Relaxed structures from a DFT study of interstitial O in ZrO2 (P21/c)

They can include metastable forms and reference structures, such as a clean host or a free molecule. Learned potentials proposed many of the starting structures, and made any amorphous part.

A periodic cell (O97Zr48, charge +2), relaxed in r2SCAN:
145
Lattice="-4.2817 -10.4501 -5.2588 4.2817 -10.4501 5.2588 -11.1779 5.2251 5.2588" pbc="T T T"
Zr -3.37 -10.219 -3.737
O -4.964 -9.113 -2.772
O -4.468 -11.801 -2.523
O -4.477 -6.571 -2.524
O -2.648 -14.836 -1.788
O -7.784 -9.593 -1.829
O -2.637 -9.576 -1.824
O -2.614 -4.242 -1.838
Zr -6.049 -10.67 -1.526
Zr -6.091 -5.491 -1.543
Zr -3.814 -13.283 -1.092
Zr -8.978 -8.075 -1.11
Zr -3.816 -8.05 -1.106
O -2.067 -17.501 -0.887
O -7.233 -12.178 -0.808
O -2.081 -12.202 -0.829
O -12.39 -6.974 -0.82
O -7.244 -6.996 -0.83
O -2.094 -6.94 -0.808
O -0.175 -19.609 -0.143
O -5.394 -14.417 -0.108
O -0.242 -14.398 -0.118
O -10.555 -9.184 -0.115
O -5.381 -9.183 -0.123
O -0.24 -9.196 -0.114
O -10.561 -3.955 -0.107
O -5.443 -3.997 -0.119
O -0.269 -3.935 -0.111
O -4.9 -11.717 0.109
O -10.065 -6.495 0.114
O -4.917 -6.503 0.107
O -3.058 -3.487 0.745
O -3.086 -13.917 0.833
O -8.218 -8.721 0.808
O -3.047 -8.707 0.811
O -13.362 -3.462 0.832
O -8.24 -3.484 0.819
Zr -1.328 -18.072 1.092
Zr -1.36 -12.853 1.084
Zr -6.473 -12.828 1.103
Zr -11.633 -7.621 1.102
Zr -6.493 -7.621 1.101
Zr -1.331 -7.616 1.108
Zr -11.631 -2.386 1.123
Zr -6.524 -2.392 1.118
Zr -1.315 -2.45 1.171
Zr -4.267 -15.45 1.542
Zr 0.901 -15.443 1.516
Zr 0.877 -10.309 1.467
Zr -9.398 -10.234 1.522
Zr -4.244 -10.223 1.516
Zr -9.41 -5.01 1.53
Zr -4.256 -5.013 1.517
Zr 0.912 -5.017 1.533
Zr -4.25 0.201 1.524
O -2.52 -16.541 1.774
O -7.674 -11.333 1.822
O -2.497 -11.294 1.795
O -12.834 -6.093 1.796
O -7.675 -6.095 1.808
O -2.526 -6.096 1.813
O -7.689 -0.876 1.823
O -2.544 -0.95 1.838
O -0.718 -14.354 2.509
O -5.839 -14.324 2.524
O -10.985 -9.118 2.514
O -5.819 -9.1 2.509
O -0.558 -9.096 2.536
O -10.983 -3.88 2.524
O -5.827 -3.875 2.504
O -0.681 -3.873 2.528
O -5.835 1.325 2.514
O -5.35 -17.03 2.743
O -10.502 -11.805 2.733
O -5.334 -11.785 2.741
O -0.2 -11.815 2.732
O -10.512 -6.576 2.737
O -5.341 -6.562 2.735
O -5.355 -1.338 2.742
O -0.218 -6.538 2.756
O -10.514 -1.345 2.763
O -8.669 -14.815 3.447
O -3.522 -14.822 3.447
O -8.647 -9.576 3.436
O -3.487 -9.564 3.44
O -3.5 -4.326 3.417
O -8.667 -4.355 3.471
O -8.661 0.846 3.463
O 1.642 -9.767 3.623
Zr -6.92 -15.893 3.744
Zr -12.072 -10.668 3.723
Zr -6.905 -10.657 3.724
Zr -1.79 -10.672 3.73
Zr -12.087 -5.442 3.71
Zr -6.923 -5.434 3.725
Zr -1.808 -5.43 3.736
Zr -12.094 -0.205 3.731
Zr -6.922 -0.228 3.739
Zr 0.293 -13.36 4.134
Zr -9.832 -8.068 4.138
Zr -4.688 -8.048 4.147
Zr -4.687 -2.81 4.143
Zr -4.7 -13.283 4.158
Zr -9.784 -13.236 4.16
Zr 0.387 -7.942 4.216
Zr -9.853 -2.833 4.169
Zr -9.81 2.356 4.163
O -2.961 -12.201 4.425
O 2.034 -12.01 4.374
O -8.113 -6.954 4.442
O -2.953 -6.966 4.447
O -8.089 -12.168 4.46
O -8.118 -1.762 4.458
O 1.709 -10.657 4.806
O -6.262 -9.172 5.137
O -1.113 -9.198 5.145
O -6.252 -3.945 5.133
O -11.001 3.947 5.335
O -0.665 -11.76 5.374
O -10.946 -11.699 5.36
O -5.775 -11.712 5.38
O -10.934 -6.497 5.358
O -5.776 -6.485 5.355
O -0.634 -6.504 5.371
O -10.94 -1.264 5.385
O -5.783 -1.267 5.366
O -9.087 -8.705 6.056
O -3.948 -8.707 6.086
O 1.179 -8.65 6.105
O -3.915 -3.479 6.055
O -9.11 1.751 6.091
O -9.112 -3.499 6.181
Zr -7.354 -7.625 6.334
Zr -7.363 -2.388 6.349
Zr -2.223 -7.642 6.38
Zr -5.056 -4.998 6.729
Zr -5.132 -10.233 6.786
O -8.558 -11.307 7.086
O -8.5 -6.079 7.111
O -3.362 -6.084 7.057
O -8.535 -0.851 7.053
O -6.7 -9.1 7.774
O -6.667 -3.89 7.751
O -6.129 -6.593 7.977
Zr -7.502 -5.392 8.911

A periodic cell (O97Zr48), relaxed in r2SCAN:
145
Lattice="-4.2817 -10.4501 -5.2588 4.2817 -10.4501 5.2588 -11.1779 5.2251 5.2588" pbc="T T T"
Zr -3.378 -10.227 -3.727
O -4.955 -9.104 -2.745
O -4.478 -11.794 -2.512
O -4.479 -6.571 -2.514
O -2.645 -14.815 -1.792
O -7.786 -9.577 -1.811
O -2.629 -9.578 -1.806
O -2.634 -4.349 -1.812
Zr -6.052 -10.665 -1.524
Zr -6.056 -5.447 -1.535
Zr -3.825 -13.282 -1.103
Zr -8.976 -8.06 -1.105
Zr -3.813 -8.054 -1.1
O -2.066 -17.445 -0.857
O -7.233 -12.183 -0.81
O -2.089 -12.196 -0.823
O -12.389 -6.962 -0.821
O -7.242 -6.963 -0.827
O -2.088 -6.968 -0.818
O -0.239 -19.632 -0.11
O -5.397 -14.413 -0.117
O -0.242 -14.4 -0.114
O -10.553 -9.183 -0.109
O -5.389 -9.182 -0.115
O -0.208 -9.183 -0.102
O -10.553 -3.955 -0.12
O -5.389 -3.964 -0.122
O -0.238 -3.931 -0.118
O -4.908 -11.716 0.117
O -10.067 -6.498 0.106
O -4.913 -6.498 0.117
O -3.079 -13.931 0.816
O -8.217 -8.717 0.803
O -3.055 -8.713 0.819
O -13.374 -3.483 0.818
O -8.201 -3.51 0.764
O -3.066 -3.499 0.827
Zr -1.334 -18.072 1.098
Zr -1.355 -12.854 1.104
Zr -6.487 -12.837 1.107
Zr -11.639 -7.608 1.108
Zr -6.49 -7.62 1.098
Zr -1.317 -7.619 1.099
Zr -11.645 -2.389 1.104
Zr -6.493 -2.4 1.103
Zr -1.335 -2.396 1.115
Zr -4.256 -15.461 1.518
Zr 0.9 -15.456 1.524
Zr -9.404 -10.218 1.531
Zr -4.25 -10.225 1.526
Zr -9.404 -4.996 1.509
Zr -4.246 -5.016 1.526
Zr 0.917 -4.991 1.518
Zr -4.255 0.219 1.535
Zr 0.854 -10.297 1.609
O -2.514 -16.539 1.789
O -7.678 -11.319 1.816
O -2.525 -11.323 1.818
O -12.819 -6.084 1.814
O -7.684 -6.123 1.813
O -2.516 -6.114 1.818
O -7.691 -0.9 1.838
O -2.527 -0.874 1.823
O -5.83 -14.332 2.512
O -0.674 -14.331 2.511
O -10.965 -9.082 2.527
O -5.828 -9.099 2.512
O -0.711 -9.122 2.542
O -10.986 -3.88 2.52
O -5.811 -3.883 2.498
O -0.671 -3.887 2.515
O -5.841 1.337 2.526
O -5.349 -17.022 2.735
O -10.49 -11.804 2.746
O -5.351 -11.79 2.744
O -0.175 -6.578 2.731
O -10.496 -1.359 2.746
O -0.211 -11.8 2.757
O -10.498 -6.552 2.754
O -5.354 -6.564 2.75
O -5.356 -1.344 2.759
O -8.602 -4.276 3.318
O -8.664 -14.801 3.443
O -3.499 -14.801 3.425
O -8.64 -9.551 3.437
O -3.49 -4.358 3.447
O 1.614 -9.661 3.516
O -3.517 -9.58 3.457
O -8.662 0.859 3.464
Zr -6.928 -15.895 3.726
Zr -12.079 -10.653 3.731
Zr -6.925 -10.668 3.733
Zr -1.762 -5.456 3.727
Zr -12.079 -5.446 3.74
Zr -6.927 -5.43 3.714
Zr -12.078 -0.21 3.733
Zr -6.935 -0.231 3.749
Zr -1.792 -10.663 3.752
Zr -4.689 -13.288 4.145
Zr -4.669 -2.837 4.15
Zr -9.845 -13.285 4.16
Zr 0.467 -13.292 4.171
Zr -4.696 -8.053 4.162
Zr 0.472 -8.07 4.154
Zr -9.84 -8.048 4.163
Zr -9.853 -2.838 4.151
Zr -9.838 2.399 4.156
O -8.117 -12.182 4.445
O -2.967 -12.186 4.447
O -2.959 -6.968 4.447
O 2.19 -12.204 4.488
O -8.141 -6.902 4.477
O -8.136 -1.757 4.494
O -6.265 -9.18 5.142
O -6.213 -3.949 5.125
O -1.117 -9.185 5.16
O -10.972 -1.212 5.345
O -10.937 -11.714 5.374
O -5.785 -11.719 5.376
O -0.641 -11.724 5.387
O -10.957 -6.5 5.394
O -5.793 -6.493 5.379
O -0.625 -6.503 5.362
O -5.795 -1.267 5.388
O -10.936 3.964 5.379
O -8.79 -4.022 5.748
O -9.078 -8.738 6.054
O -3.938 -8.718 6.085
O 1.207 -8.697 6.087
O -3.926 -3.481 6.083
O -9.108 1.787 6.091
Zr -7.366 -7.616 6.37
Zr -2.207 -7.623 6.362
Zr -7.342 -2.372 6.384
O -9.45 -2.978 6.549
Zr -5.125 -10.235 6.788
Zr -5.121 -5.001 6.777
O -8.447 -0.724 7.036
O -8.546 -11.325 7.077
O -3.394 -6.097 7.067
O -8.608 -6.214 7.177
O -6.696 -9.112 7.772
O -6.728 -3.888 7.766
O -6.216 -6.568 8.005
Zr -7.797 -5.473 9.017

A periodic cell (O97Zr48, charge -2), relaxed in r2SCAN:
145
Lattice="-4.2817 -10.4501 -5.2588 4.2817 -10.4501 5.2588 -11.1779 5.2251 5.2588" pbc="T T T"
Zr -3.38 -10.225 -3.711
O -4.965 -9.105 -2.725
O -4.478 -11.791 -2.475
O -4.476 -6.566 -2.507
O -2.624 -14.798 -1.815
O -2.632 -9.575 -1.81
O -7.776 -9.538 -1.792
O -2.617 -4.312 -1.838
Zr -6.06 -10.665 -1.471
Zr -6.031 -5.422 -1.521
Zr -3.808 -13.292 -1.08
Zr -8.965 -8.039 -1.098
Zr -3.813 -8.048 -1.084
O -2.079 -17.432 -0.834
O -7.251 -12.179 -0.77
O -2.086 -12.177 -0.811
O -12.409 -6.959 -0.831
O -2.088 -6.96 -0.823
O -7.245 -6.932 -0.791
O -0.232 -9.205 -0.158
O -5.352 -3.919 -0.152
O -0.236 -19.654 -0.088
O -5.387 -14.418 -0.107
O -0.266 -14.434 -0.144
O -10.549 -9.172 -0.142
O -5.399 -9.158 -0.084
O -10.548 -3.955 -0.132
O -0.262 -3.931 -0.111
O -4.916 -11.719 0.135
O -10.082 -6.482 0.098
O -4.919 -6.478 0.127
O -3.055 -13.948 0.816
O -3.052 -8.718 0.81
O -13.38 -3.494 0.816
O -8.22 -3.47 0.799
O -3.036 -3.527 0.812
O -8.249 -8.679 0.855
Zr -1.336 -18.081 1.101
Zr -6.497 -12.854 1.114
Zr -1.325 -12.824 1.105
Zr -1.293 -7.664 1.112
Zr -11.651 -7.611 1.079
Zr -11.656 -2.388 1.096
Zr -6.481 -2.385 1.093
Zr -6.518 -7.571 1.154
Zr -1.353 -2.385 1.195
Zr -4.248 -15.466 1.521
Zr 0.889 -15.449 1.496
Zr -9.41 -10.257 1.5
Zr -4.266 -10.212 1.541
Zr -9.416 -4.982 1.506
Zr -4.255 -5.003 1.538
Zr 0.902 -4.999 1.52
Zr -4.246 0.212 1.536
O -2.528 -16.576 1.817
O -7.665 -11.317 1.789
O -2.564 -11.335 1.8
O -12.837 -6.104 1.81
O -2.514 -6.136 1.827
O -7.683 -6.024 1.8
O -7.683 -0.873 1.81
O -2.573 -0.921 1.974
O -5.819 -14.342 2.514
O -0.663 -14.333 2.477
O -10.992 -9.104 2.477
O -5.861 -9.105 2.528
O -0.653 -9.117 2.511
O -11.01 -3.87 2.486
O -5.822 -3.871 2.508
O -0.661 -3.901 2.546
O -5.812 1.343 2.496
O -5.346 -17.021 2.736
O -10.522 -11.821 2.729
O -0.271 -11.789 2.74
O -10.503 -6.563 2.717
O -0.168 -6.58 2.736
O -10.519 -1.325 2.743
O -5.351 -1.337 2.748
O -5.365 -11.794 2.757
O -5.365 -6.557 2.758
O -8.666 -14.811 3.441
O -3.488 -14.795 3.434
O -8.752 -9.745 3.444
O -3.512 -9.554 3.429
O 1.743 -9.584 3.352
O -8.709 -4.313 3.427
O -3.471 -4.339 3.439
O -8.657 0.882 3.443
Zr -6.934 -15.893 3.713
Zr -12.082 -10.683 3.722
Zr -6.944 -10.671 3.742
Zr -1.77 -10.645 3.701
Zr -1.764 -5.476 3.727
Zr -12.062 -5.444 3.734
Zr -12.09 -0.195 3.726
Zr -6.931 -0.225 3.719
Zr -7.06 -5.461 3.85
Zr -9.858 -13.303 4.146
Zr 0.551 -13.204 4.125
Zr -9.836 -8.11 4.073
Zr 0.486 -8.113 4.095
O -7.963 -7.308 4.122
Zr -4.687 -2.844 4.147
Zr -9.861 2.387 4.137
Zr -4.68 -13.272 4.152
Zr -4.738 -8.04 4.162
Zr -9.876 -2.797 4.158
O -8.108 -12.232 4.425
O -2.967 -12.173 4.435
O -2.96 -6.969 4.444
O -8.11 -1.743 4.424
O 2.067 -11.979 4.794
O -1.092 -9.173 5.126
O -6.219 -3.909 5.138
O -6.261 -9.212 5.156
O -10.899 -6.554 5.345
O -10.94 -11.741 5.374
O -5.797 -11.726 5.38
O -0.646 -11.698 5.383
O -5.726 -6.524 5.381
O -0.612 -6.508 5.36
O -5.794 -1.264 5.363
O -10.961 -1.233 5.362
O -10.937 3.928 5.409
O -8.127 -5.563 5.781
O -9.096 -8.776 5.962
O 1.258 -8.78 6.025
O -3.922 -8.726 6.069
O -3.927 -3.507 6.083
O -9.217 -3.29 6.133
O -9.1 1.745 6.059
Zr -2.209 -7.621 6.341
Zr -7.496 -7.517 6.303
Zr -7.385 -2.409 6.358
Zr -9.951 -5.166 6.708
Zr -5.149 -10.205 6.779
Zr -5.163 -5.015 6.772
O -8.523 -0.817 7.044
O -8.56 -11.323 7.065
O -3.399 -6.104 7.068
O -8.888 -6.765 7.667
O -6.701 -9.077 7.778
O -6.717 -3.887 7.782
O -6.261 -6.526 8.008
Zr -7.8 -5.531 9.067
